Relaxed crystal structures

CoV3N4 (P63/mmc), relaxed in r2SCAN:
{"group": "P6_3/mmc", "cell": {"a": 2.75, "c": 20.751}, "sites": [["Co", "2a", 0, 0, 0], ["V", "2b", 0, 0, 0.25], ["V", "4e", 0, 0, 0.1223], ["N", "4f", "1/3", "2/3", 0.0648], ["N", "4f", "1/3", "2/3", 0.1874]]}

FeV2N3 (P-6m2), relaxed in r2SCAN:
{"group": "P-6m2", "cell": {"a": 2.745, "c": 15.566}, "sites": [["Fe", "2g", 0, 0, 0.0802], ["V", "2g", 0, 0, 0.2456], ["V", "2g", 0, 0, 0.4154], ["N", "1e", "2/3", "1/3", 0], ["N", "2h", "1/3", "2/3", 0.1673], ["N", "2h", "1/3", "2/3", 0.3321], ["N", "1d", "1/3", "2/3", 0.5]]}

CoFeV5N7 (P3m1), relaxed in r2SCAN:
{"group": "P3m1", "cell": {"a": 2.744, "c": 18.073}, "sites": [["Fe", "1a", 0, 0, 0.0684], ["Co", "1a", 0, 0, 0.9342], ["V", "1a", 0, 0, 0.2105], ["V", "1a", 0, 0, 0.3568], ["V", "1a", 0, 0, 0.5024], ["V", "1a", 0, 0, 0.6481], ["V", "1a", 0, 0, 0.7944], ["N", "1c", "2/3", "1/3", -0.0087], ["N", "1b", "1/3", "2/3", 0.1428], ["N", "1b", "1/3", "2/3", 0.2848], ["N", "1b", "1/3", "2/3", 0.4297], ["N", "1b", "1/3", "2/3", 0.575], ["N", "1b", "1/3", "2/3", 0.7198], ["N", "1b", "1/3", "2/3", 0.862]]}

CoFeV6N8 (P3m1), relaxed in r2SCAN:
{"group": "P3m1", "cell": {"a": 2.742, "c": 20.703}, "sites": [["Fe", "1a", 0, 0, 0.0597], ["Co", "1a", 0, 0, 0.9426], ["V", "1a", 0, 0, 0.1836], ["V", "1a", 0, 0, 0.3114], ["V", "1a", 0, 0, 0.4385], ["V", "1a", 0, 0, 0.5656], ["V", "1a", 0, 0, 0.6928], ["V", "1a", 0, 0, 0.8205], ["N", "1c", "2/3", "1/3", -0.0074], ["N", "1b", "1/3", "2/3", 0.1245], ["N", "1b", "1/3", "2/3", 0.2486], ["N", "1b", "1/3", "2/3", 0.3751], ["N", "1b", "1/3", "2/3", 0.502], ["N", "1b", "1/3", "2/3", 0.629], ["N", "1b", "1/3", "2/3", 0.7555], ["N", "1b", "1/3", "2/3", 0.8796]]}

CoMnV5N7 (P3m1), relaxed in r2SCAN:
{"group": "P3m1", "cell": {"a": 2.75, "c": 18.181}, "sites": [["Mn", "1a", 0, 0, 0.0684], ["Co", "1a", 0, 0, 0.9305], ["V", "1a", 0, 0, 0.2111], ["V", "1a", 0, 0, 0.3557], ["V", "1a", 0, 0, 0.5003], ["V", "1a", 0, 0, 0.645], ["V", "1a", 0, 0, 0.7906], ["N", "1c", "2/3", "1/3", 0.008], ["N", "1b", "1/3", "2/3", 0.1403], ["N", "1b", "1/3", "2/3", 0.2834], ["N", "1b", "1/3", "2/3", 0.4278], ["N", "1b", "1/3", "2/3", 0.5723], ["N", "1b", "1/3", "2/3", 0.7159], ["N", "1b", "1/3", "2/3", 0.856]]}

CoMnV5N7 (P3m1), no spin, relaxed in r2SCAN:
{"group": "P3m1", "cell": {"a": 2.736, "c": 17.937}, "sites": [["Mn", "1a", 0, 0, 0.0684], ["Co", "1a", 0, 0, 0.9376], ["V", "1a", 0, 0, 0.2091], ["V", "1a", 0, 0, 0.3564], ["V", "1a", 0, 0, 0.5032], ["V", "1a", 0, 0, 0.65], ["V", "1a", 0, 0, 0.7974], ["N", "1c", "2/3", "1/3", -0.0017], ["N", "1b", "1/3", "2/3", 0.1395], ["N", "1b", "1/3", "2/3", 0.2836], ["N", "1b", "1/3", "2/3", 0.4298], ["N", "1b", "1/3", "2/3", 0.5763], ["N", "1b", "1/3", "2/3", 0.7224], ["N", "1b", "1/3", "2/3", 0.866]]}

FeV3N4 (P-6m2), relaxed in r2SCAN:
{"group": "P-6m2", "cell": {"a": 2.74, "c": 20.834}, "sites": [["Fe", "2g", 0, 0, 0.0599], ["V", "2g", 0, 0, 0.1835], ["V", "2g", 0, 0, 0.3105], ["V", "2g", 0, 0, 0.4368], ["N", "1e", "2/3", "1/3", 0], ["N", "2h", "1/3", "2/3", 0.1249], ["N", "2h", "1/3", "2/3", 0.2482], ["N", "2h", "1/3", "2/3", 0.3739], ["N", "1d", "1/3", "2/3", 0.5]]}

FeV3N4 (P63/mmc), relaxed in r2SCAN:
{"group": "P6_3/mmc", "cell": {"a": 2.743, "c": 20.85}, "sites": [["Fe", "2a", 0, 0, 0], ["V", "2b", 0, 0, 0.25], ["V", "4e", 0, 0, 0.1231], ["N", "4f", "1/3", "2/3", 0.0642], ["N", "4f", "1/3", "2/3", 0.1875]]}

FeV3N4 (Cm), relaxed in r2SCAN:
{"group": "Cm", "cell": {"a": 4.841, "b": 2.772, "c": 10.748, "beta": 97.16}, "sites": [["Fe", "2a", 0, 0, 0], ["V", "2a", 0.4227, 0, 0.2286], ["V", "2a", 0.492, 0, 0.4745], ["V", "2a", 0.5588, 0, 0.7233], ["N", "2a", 0.7178, 0, 0.1112], ["N", "2a", 0.791, 0, 0.3516], ["N", "2a", 0.8579, 0, 0.5936], ["N", "2a", 0.919, 0, 0.8259]]}
